Relaxed structures from a DFT study of interstitial Mg at the 30° Shockley partial in Si (Fd-3m)

They can include metastable forms and reference structures, such as a clean host or a free molecule. Learned potentials proposed many of the starting structures, and made any amorphous part.

The defect in the perfect supercell (MgSi576, charge +1, net moment 0.9 μB), relaxed in r2SCAN:
577
Lattice="20.0042 -18.8602 0 20.0042 18.8602 0 0 0 15.3993" pbc="T T T"
Si 20.002 -16.502 -0.001
Si 22.224 -15.718 0.001
Si 15.557 -13.356 -0.001
Si 22.22 -13.361 0.001
Si 17.78 -12.572 0
Si 24.442 -12.577 0.004
Si 11.114 -10.214 -0.001
Si 17.778 -10.215 0
Si 24.425 -10.22 0.007
Si 13.336 -9.429 -0.001
Si 19.999 -9.43 0.001
Si 26.64 -9.424 0.026
Si 13.335 -7.072 0
Si 20 -7.073 0.001
Si 26.656 -7.068 0.001
Si 8.892 -6.287 -0.001
Si 15.558 -6.287 0
Si 22.221 -6.285 0.001
Si 28.875 -6.274 0.02
Si 8.891 -3.929 0
Si 15.559 -3.93 0.001
Si 22.224 -3.928 0
Si 35.567 -3.918 0.003
Si 4.447 -3.143 -0.001
Si 11.114 -3.145 0
Si 17.781 -3.146 0.001
Si 24.445 -3.14 0
Si 31.101 -3.117 0.021
Si 4.444 -0.786 -0.001
Si 11.114 -0.788 0.001
Si 17.783 -0.789 0.001
Si 24.448 -0.783 -0.001
Si 31.114 -0.762 0.002
Si 37.786 -0.781 -0.001
Si 0.001 0.001 -0.001
Si 6.668 -0.003 0
Si 13.337 -0.005 0.001
Si 20.005 -0.002 0
Si 26.669 0.004 -0.001
Si 33.341 0.009 0
Si 6.663 2.354 0.002
Si 13.339 2.352 0.003
Si 20.008 2.355 0
Si 26.672 2.361 -0.002
Si 33.34 2.365 -0.001
Si 8.888 3.135 0.002
Si 15.562 3.133 0.001
Si 22.229 3.143 -0.001
Si 28.893 3.148 -0.002
Si 35.563 3.148 -0.001
Si 8.882 5.493 0.008
Si 15.572 5.49 0.003
Si 22.231 5.5 -0.001
Si 11.111 6.258 0.004
Si 17.791 6.28 0
Si 24.452 6.288 -0.001
Si 11.09 8.613 0.038
Si 17.796 8.636 0.001
Si 13.357 11.819 0.035
Si 20.009 11.787 -0.001
Si 26.674 11.788 -0.001
Si 15.584 12.585 0
Si 22.232 12.575 -0.002
Si 22.228 14.932 -0.001
Si 13.404 9.383 0.118
Si 18.892 -15.715 1.924
Si 18.889 -13.358 1.925
Si 25.554 -13.363 1.928
Si 14.446 -12.571 1.924
Si 21.111 -12.574 1.926
Si 14.446 -10.214 1.924
Si 21.105 -10.217 1.928
Si 27.771 -10.223 1.933
Si 10.003 -9.429 1.923
Si 16.668 -9.429 1.925
Si 23.324 -9.429 1.933
Si 29.989 -9.424 1.949
Si 10.002 -7.072 1.924
Si 16.668 -7.072 1.925
Si 23.33 -7.072 1.926
Si 30 -7.069 1.932
Si 12.224 -6.287 1.924
Si 18.89 -6.287 1.926
Si 25.552 -6.283 1.93
Si 32.217 -6.274 1.945
Si 5.557 -3.929 1.924
Si 12.225 -3.93 1.925
Si 18.892 -3.931 1.925
Si 25.556 -3.926 1.925
Si 32.231 -3.917 1.928
Si 7.78 -3.144 1.925
Si 14.447 -3.146 1.926
Si 21.114 -3.143 1.925
Si 27.777 -3.137 1.928
Si 34.454 -3.136 1.927
Si 1.111 -0.785 1.924
Si 7.778 -0.787 1.925
Si 14.449 -0.789 1.926
Si 21.116 -0.787 1.925
Si 27.78 -0.78 1.924
Si 34.452 -0.778 1.924
Si 3.334 0 1.924
Si 10.002 -0.004 1.926
Si 16.672 -0.005 1.925
Si 23.337 0.001 1.924
Si 30.001 0.011 1.928
Si 36.675 0.004 1.924
Si 3.331 2.357 1.925
Si 10 2.353 1.928
Si 16.675 2.351 1.927
Si 23.34 2.358 1.924
Si 30.004 2.367 1.925
Si 36.673 2.361 1.924
Si 5.553 3.141 1.927
Si 12.225 3.133 1.928
Si 18.896 3.139 1.925
Si 25.561 3.145 1.924
Si 32.228 3.148 1.924
Si 12.225 5.49 1.935
Si 18.901 5.496 1.927
Si 25.563 5.502 1.923
Si 32.228 5.505 1.924
Si 14.457 6.246 1.936
Si 7.773 6.281 1.931
Si 21.121 6.285 1.924
Si 27.784 6.289 1.923
Si 21.123 8.642 1.924
Si 27.786 8.646 1.923
Si 16.709 9.434 1.933
Si 23.344 9.431 1.923
Si 16.68 11.791 1.932
Si 23.341 11.788 1.923
Si 18.902 12.576 1.924
Si 25.563 12.574 1.923
Si 18.896 14.934 1.925
Si 21.119 15.718 1.923
Si 14.514 8.595 2.022
Si 20.002 -16.502 3.849
Si 22.225 -15.717 3.85
Si 15.557 -13.357 3.849
Si 17.779 -12.572 3.85
Si 11.113 -10.214 3.849
Si 13.335 -9.429 3.849
Si 13.335 -7.072 3.85
Si 8.892 -6.287 3.849
Si 15.557 -6.287 3.85
Si 8.891 -3.93 3.849
Si 28.892 -3.924 3.849
Si 35.567 -3.924 3.85
Si 4.447 -3.143 3.849
Si 11.113 -3.145 3.85
Si 17.781 -3.146 3.85
Si 4.445 -0.786 3.849
Si 17.783 -0.79 3.85
Si 24.448 -0.784 3.849
Si 31.117 -0.779 3.848
Si 37.786 -0.782 3.848
Si 0.001 0.002 3.849
Si 6.668 -0.002 3.85
Si 20.005 -0.002 3.85
Si 26.669 0.004 3.849
Si 33.34 0.005 3.849
Si 20.008 2.355 3.85
Si 26.672 2.361 3.849
Si 33.339 2.363 3.848
Si 22.229 3.143 3.849
Si 28.893 3.149 3.849
Si 35.562 3.146 3.849
Si 22.231 5.5 3.849
Si 28.894 5.506 3.849
Si 24.453 6.288 3.848
Si 31.117 6.29 3.848
Si 24.455 8.645 3.847
Si 26.676 9.432 3.847
Si 20.01 11.788 3.849
Si 26.674 11.789 3.848
Si 22.232 12.575 3.848
Si 22.229 14.932 3.849
Si 17.785 15.721 3.849
Si 22.222 -13.36 3.85
Si 24.444 -12.575 3.852
Si 17.777 -10.215 3.851
Si 24.442 -10.218 3.852
Si 19.998 -9.43 3.853
Si 26.663 -9.429 3.855
Si 20 -7.073 3.851
Si 26.666 -7.072 3.851
Si 22.222 -6.285 3.852
Si 28.886 -6.281 3.855
Si 15.559 -3.93 3.85
Si 22.224 -3.929 3.85
Si 24.446 -3.141 3.85
Si 31.113 -3.136 3.851
Si 11.114 -0.788 3.851
Si 13.337 -0.005 3.851
Si 6.665 2.355 3.851
Si 13.338 2.352 3.853
Si 8.889 3.138 3.852
Si 15.564 3.128 3.854
Si 8.887 5.495 3.853
Si 15.571 5.483 3.862
Si 11.11 6.279 3.854
Si 17.789 6.281 3.852
Si 11.112 8.635 3.857
Si 17.802 8.639 3.859
Si 13.328 9.435 3.873
Si 20.02 9.431 3.851
Si 13.344 11.792 3.855
Si 15.564 12.58 3.851
Si 18.891 -15.715 5.774
Si 18.89 -13.358 5.774
Si 25.556 -13.362 5.775
Si 14.445 -12.571 5.774
Si 21.112 -12.573 5.775
Si 14.444 -10.214 5.774
Si 21.11 -10.216 5.776
Si 27.778 -10.22 5.776
Si 10.002 -9.428 5.773
Si 16.665 -9.429 5.775
Si 23.332 -9.43 5.776
Si 30 -9.428 5.775
Si 10.002 -7.072 5.774
Si 16.667 -7.072 5.775
Si 23.333 -7.073 5.775
Si 30.006 -7.072 5.774
Si 12.224 -6.287 5.774
Si 18.89 -6.287 5.775
Si 25.555 -6.284 5.775
Si 32.225 -6.281 5.773
Si 5.558 -3.929 5.774
Si 12.224 -3.93 5.775
Si 18.892 -3.93 5.775
Si 25.558 -3.927 5.774
Si 32.231 -3.923 5.772
Si 7.78 -3.144 5.774
Si 14.447 -3.146 5.775
Si 21.113 -3.143 5.775
Si 27.779 -3.139 5.773
Si 34.452 -3.137 5.772
Si 1.111 -0.785 5.773
Si 7.779 -0.787 5.775
Si 14.449 -0.789 5.776
Si 21.116 -0.787 5.775
Si 27.782 -0.781 5.773
Si 34.452 -0.78 5.772
Si 3.334 0 5.774
Si 10.002 -0.003 5.775
Si 16.673 -0.009 5.776
Si 23.337 0.001 5.774
Si 30.004 0.006 5.772
Si 36.675 0.004 5.773
Si 16.678 2.345 5.776
Si 3.331 2.357 5.774
Si 10.001 2.354 5.776
Si 23.339 2.358 5.774
Si 30.005 2.363 5.773
Si 36.673 2.361 5.773
Si 5.554 3.142 5.775
Si 12.225 3.137 5.776
Si 18.898 3.138 5.775
Si 25.561 3.146 5.773
Si 32.227 3.147 5.773
Si 12.227 5.493 5.776
Si 18.902 5.495 5.775
Si 25.563 5.503 5.773
Si 32.228 5.504 5.773
Si 7.774 6.284 5.776
Si 14.449 6.278 5.775
Si 21.123 6.285 5.774
Si 27.783 6.291 5.773
Si 14.461 8.635 5.774
Si 21.131 8.642 5.773
Si 27.785 8.647 5.773
Si 16.68 9.432 5.773
Si 23.349 9.431 5.773
Si 16.679 11.789 5.773
Si 23.342 11.788 5.773
Si 18.899 12.576 5.773
Si 25.564 12.575 5.773
Si 18.896 14.933 5.772
Si 21.118 15.719 5.773
Si 20.003 -16.501 7.698
Si 22.225 -15.717 7.699
Si 15.557 -13.357 7.698
Si 22.223 -13.36 7.699
Si 17.779 -12.572 7.699
Si 24.445 -12.574 7.699
Si 11.113 -10.214 7.698
Si 17.776 -10.215 7.699
Si 24.443 -10.218 7.7
Si 13.335 -9.429 7.699
Si 19.997 -9.43 7.698
Si 26.664 -9.428 7.697
Si 13.335 -7.072 7.7
Si 20 -7.073 7.7
Si 26.666 -7.072 7.699
Si 8.892 -6.286 7.699
Si 15.557 -6.287 7.7
Si 22.222 -6.285 7.699
Si 28.886 -6.28 7.692
Si 8.891 -3.93 7.699
Si 15.558 -3.93 7.7
Si 22.224 -3.929 7.7
Si 28.892 -3.923 7.697
Si 35.567 -3.923 7.694
Si 4.447 -3.143 7.699
Si 11.113 -3.145 7.7
Si 17.781 -3.146 7.701
Si 24.445 -3.141 7.698
Si 31.113 -3.135 7.692
Si 4.445 -0.786 7.699
Si 11.114 -0.788 7.7
Si 17.783 -0.79 7.701
Si 24.448 -0.784 7.699
Si 31.117 -0.777 7.696
Si 37.787 -0.782 7.697
Si 0.001 0.002 7.698
Si 6.668 -0.002 7.7
Si 13.337 -0.005 7.7
Si 20.005 -0.002 7.7
Si 26.669 0.004 7.697
Si 33.34 0.006 7.696
Si 6.666 2.355 7.699
Si 13.338 2.352 7.699
Si 20.008 2.355 7.7
Si 26.672 2.361 7.697
Si 33.339 2.363 7.697
Si 8.889 3.139 7.7
Si 15.564 3.13 7.697
Si 22.229 3.143 7.699
Si 35.562 3.147 7.697
Si 28.892 3.15 7.696
Si 8.887 5.496 7.698
Si 15.571 5.485 7.69
Si 22.232 5.5 7.699
Si 28.894 5.506 7.697
Si 11.11 6.281 7.697
Si 17.789 6.282 7.698
Si 24.453 6.288 7.698
Si 31.117 6.29 7.698
Si 11.112 8.636 7.694
Si 17.803 8.639 7.687
Si 24.455 8.645 7.698
Si 13.329 9.437 7.675
Si 20.021 9.431 7.694
Si 26.676 9.432 7.699
Si 13.344 11.794 7.691
Si 20.011 11.788 7.696
Si 26.673 11.789 7.698
Si 15.564 12.58 7.694
Si 22.233 12.575 7.697
Si 22.229 14.932 7.697
Si 17.785 15.721 7.696
Si 14.516 8.6 9.526
Si 18.892 -15.715 9.623
Si 18.889 -13.358 9.623
Si 25.554 -13.362 9.623
Si 14.446 -12.571 9.623
Si 21.111 -12.573 9.623
Si 14.445 -10.214 9.624
Si 21.105 -10.217 9.623
Si 27.773 -10.222 9.62
Si 10.003 -9.429 9.624
Si 16.667 -9.429 9.624
Si 23.325 -9.429 9.619
Si 29.991 -9.422 9.604
Si 10.002 -7.072 9.624
Si 16.668 -7.072 9.625
Si 23.331 -7.072 9.625
Si 30 -7.067 9.616
Si 12.224 -6.287 9.624
Si 18.89 -6.287 9.625
Si 25.552 -6.283 9.62
Si 32.217 -6.273 9.601
Si 5.557 -3.929 9.623
Si 12.225 -3.93 9.625
Si 18.892 -3.931 9.625
Si 25.555 -3.925 9.623
Si 32.232 -3.916 9.615
Si 7.78 -3.144 9.624
Si 14.447 -3.145 9.625
Si 21.113 -3.143 9.624
Si 27.777 -3.136 9.618
Si 34.454 -3.135 9.617
Si 1.111 -0.785 9.622
Si 7.779 -0.787 9.624
Si 14.449 -0.788 9.625
Si 21.116 -0.787 9.625
Si 27.781 -0.779 9.622
Si 34.452 -0.777 9.62
Si 3.334 0 9.623
Si 10.002 -0.003 9.625
Si 16.672 -0.005 9.626
Si 23.337 0.001 9.623
Si 30.001 0.013 9.615
Si 36.675 0.004 9.621
Si 3.331 2.357 9.624
Si 10.001 2.354 9.624
Si 16.675 2.352 9.624
Si 23.34 2.358 9.624
Si 30.004 2.369 9.62
Si 36.673 2.361 9.622
Si 5.554 3.141 9.624
Si 12.225 3.134 9.625
Si 18.897 3.14 9.624
Si 25.561 3.146 9.623
Si 32.228 3.149 9.621
Si 12.225 5.492 9.617
Si 18.901 5.496 9.622
Si 25.563 5.502 9.623
Si 32.228 5.505 9.623
Si 7.774 6.282 9.621
Si 14.456 6.25 9.617
Si 21.121 6.285 9.623
Si 27.784 6.29 9.623
Si 21.124 8.642 9.621
Si 27.785 8.646 9.623
Si 16.712 9.436 9.613
Si 23.344 9.431 9.623
Si 16.68 11.792 9.613
Si 23.341 11.788 9.623
Si 18.903 12.577 9.621
Si 25.563 12.574 9.623
Si 18.897 14.934 9.62
Si 21.119 15.719 9.622
Si 13.404 9.381 11.431
Si 20.002 -16.502 11.548
Si 22.224 -15.718 11.548
Si 15.557 -13.356 11.548
Si 22.22 -13.361 11.548
Si 17.78 -12.572 11.549
Si 24.442 -12.577 11.547
Si 11.113 -10.214 11.548
Si 17.778 -10.215 11.549
Si 24.426 -10.219 11.545
Si 13.335 -9.429 11.549
Si 19.999 -9.429 11.549
Si 26.641 -9.423 11.527
Si 13.335 -7.072 11.549
Si 20 -7.073 11.55
Si 26.657 -7.067 11.549
Si 8.891 -6.286 11.549
Si 15.558 -6.287 11.55
Si 22.221 -6.285 11.549
Si 28.876 -6.273 11.528
Si 8.891 -3.929 11.549
Si 15.559 -3.93 11.55
Si 22.223 -3.928 11.549
Si 28.884 -3.916 11.547
Si 35.567 -3.917 11.54
Si 4.447 -3.143 11.548
Si 11.114 -3.145 11.55
Si 24.444 -3.14 11.548
Si 31.1 -3.114 11.521
Si 4.444 -0.787 11.548
Si 11.114 -0.787 11.55
Si 24.448 -0.783 11.549
Si 31.113 -0.761 11.541
Si 37.786 -0.781 11.546
Si 0.001 0.002 11.547
Si 6.668 -0.003 11.549
Si 20.005 -0.002 11.549
Si 26.669 0.005 11.547
Si 33.341 0.009 11.544
Si 6.664 2.354 11.549
Si 13.339 2.353 11.549
Si 20.008 2.355 11.549
Si 26.672 2.362 11.548
Si 33.34 2.366 11.546
Si 8.888 3.136 11.55
Si 22.229 3.143 11.549
Si 28.893 3.149 11.547
Si 35.563 3.148 11.547
Si 8.881 5.493 11.545
Si 15.572 5.491 11.548
Si 22.231 5.5 11.548
Si 28.895 5.505 11.548
Si 11.112 6.259 11.549
Si 17.791 6.281 11.549
Si 24.452 6.288 11.548
Si 31.117 6.289 11.548
Si 11.092 8.615 11.514
Si 17.797 8.636 11.545
Si 24.453 8.645 11.548
Si 20.016 9.431 11.547
Si 26.675 9.431 11.548
Si 13.358 11.82 11.511
Si 20.01 11.787 11.546
Si 26.673 11.788 11.548
Si 15.586 12.586 11.545
Si 22.232 12.574 11.548
Si 22.228 14.931 11.547
Si 17.789 15.722 11.546
Si 17.781 -3.145 11.55
Si 17.783 -0.789 11.55
Si 13.337 -0.004 11.55
Si 15.562 3.134 11.55
Si 18.894 -15.713 13.473
Si 18.891 -13.356 13.474
Si 25.541 -13.371 13.475
Si 14.447 -12.571 13.473
Si 21.113 -12.572 13.474
Si 27.657 -10.258 13.477
Si 14.446 -10.214 13.474
Si 21.108 -10.216 13.475
Si 29.866 -9.48 13.475
Si 10.003 -9.429 13.473
Si 16.668 -9.429 13.474
Si 23.329 -9.428 13.475
Si 10.002 -7.072 13.473
Si 16.668 -7.072 13.475
Si 23.329 -7.071 13.475
Si 29.961 -7.041 13.473
Si 12.225 -6.287 13.474
Si 18.89 -6.287 13.475
Si 25.551 -6.281 13.475
Si 32.229 -6.139 13.473
Si 5.557 -3.929 13.473
Si 12.225 -3.93 13.475
Si 18.892 -3.93 13.475
Si 25.554 -3.925 13.474
Si 32.226 -3.797 13.469
Si 7.78 -3.144 13.474
Si 14.447 -3.145 13.475
Si 21.113 -3.143 13.475
Si 27.775 -3.136 13.473
Si 34.479 -3.117 13.471
Si 1.11 -0.786 13.473
Si 7.778 -0.787 13.474
Si 14.449 -0.788 13.475
Si 21.116 -0.786 13.474
Si 27.78 -0.778 13.472
Si 34.456 -0.763 13.472
Si 3.332 -0.003 13.473
Si 10.002 -0.004 13.475
Si 16.672 -0.005 13.475
Si 23.337 0.001 13.473
Si 30.001 0.009 13.472
Si 36.681 0.01 13.472
Si 3.327 2.353 13.474
Si 10 2.354 13.475
Si 16.675 2.352 13.475
Si 23.339 2.358 13.473
Si 30.004 2.366 13.472
Si 36.675 2.366 13.473
Si 5.55 3.133 13.475
Si 12.225 3.13 13.476
Si 18.897 3.139 13.474
Si 25.561 3.145 13.473
Si 32.228 3.148 13.472
Si 12.226 5.488 13.476
Si 18.901 5.496 13.474
Si 25.562 5.502 13.473
Si 32.228 5.505 13.473
Si 7.764 6.252 13.476
Si 14.452 6.256 13.475
Si 21.122 6.285 13.473
Si 27.784 6.289 13.473
Si 14.494 8.612 13.473
Si 21.123 8.642 13.473
Si 27.785 8.646 13.473
Si 16.701 9.436 13.473
Si 23.344 9.431 13.473
Mg 12.224 10.216 13.474
Si 16.683 11.791 13.472
Si 23.341 11.788 13.473
Si 18.905 12.577 13.472
Si 25.563 12.574 13.473
Si 18.895 14.934 13.472
Si 21.118 15.717 13.473
Si 28.885 -3.917 15.398
Si 28.895 5.505 15.397
Si 31.118 6.289 15.398
Si 24.453 8.644 15.398
Si 20.015 9.431 15.398
Si 26.675 9.431 15.397
Si 17.788 15.721 15.398
